Relaxed crystal structures

Ti3C2 (P63/mmc), relaxed in r2SCAN:
{"group": "P6_3/mmc", "cell": {"a": 3.064, "c": 15.122}, "sites": [["Ti", "2a", 0, 0, 0], ["Ti", "4f", "1/3", "2/3", 0.1558], ["C", "4f", "1/3", "2/3", 0.5858]]}

Ti8C5 (R-3m), relaxed in r2SCAN:
{"group": "R-3m", "cell": {"a": 6.121, "c": 14.852}, "sites": [["Ti", "6c", 0, 0, 0.2442], ["Ti", "18h", 0.162, 0.838, 0.0877], ["C", "3a", 0, 0, 0], ["C", "3b", 0, 0, 0.5], ["C", "9d", 0.5, 0, 0.5]]}

Ti3C (Immm), relaxed in r2SCAN:
{"group": "Immm", "cell": {"a": 3.083, "b": 4.171, "c": 9.084}, "sites": [["Ti", "2a", 0, 0, 0], ["Ti", "4i", 0, 0, 0.343], ["C", "2d", 0.5, 0, 0.5]]}

Ti8CN2 (C2/m), relaxed in r2SCAN:
{"group": "C2/m", "cell": {"a": 9.451, "b": 7.031, "c": 4.516, "beta": 90.69}, "sites": [["Ti", "4i", 0.1772, 0, 0.7386], ["Ti", "4i", 0.3917, 0, 0.2493], ["Ti", "8j", 0.1059, 0.2089, 0.2425], ["C", "2a", 0, 0, 0], ["N", "4i", 0.3897, 0, 0.7496]]}
